Relaxed structures from a DFT study of the gas-phase abstraction RuCl4 + H → RuCl3 + HCl

They can include metastable forms and fragments. Learned potentials proposed many of the starting structures.

A free molecule (3 Cl and 1 Ru atoms, quartet), relaxed in ωB97X-D3(BJ):
4
pbc="F F F"
Ru -0.168 0.111 0.167
Cl 1.082 0.852 1.816
Cl -2.135 -0.15 -0.782
Cl 1.221 -0.813 -1.2

The products' complex (4 Cl, 1 H and 1 Ru atoms, doublet), relaxed in ωB97X-D3(BJ):
6
pbc="F F F"
Ru 0.447 0.325 0.336
Cl -0.618 2.224 0.138
Cl -1.609 -0.989 0.694
Cl 0.664 -0.8 -1.558
Cl 2.504 0.921 0.772
H -1.388 -1.68 -0.382

The reactants' complex (4 Cl, 1 H and 1 Ru atoms, doublet), relaxed in ωB97X-D3(BJ):
6
pbc="F F F"
Ru -0.034 0.182 0.094
Cl 1.43 0.958 -1.382
Cl -1.72 0.925 -1.129
Cl 1.529 0.096 1.656
Cl -1.421 -0.997 1.363
H 0.216 -1.164 -0.601
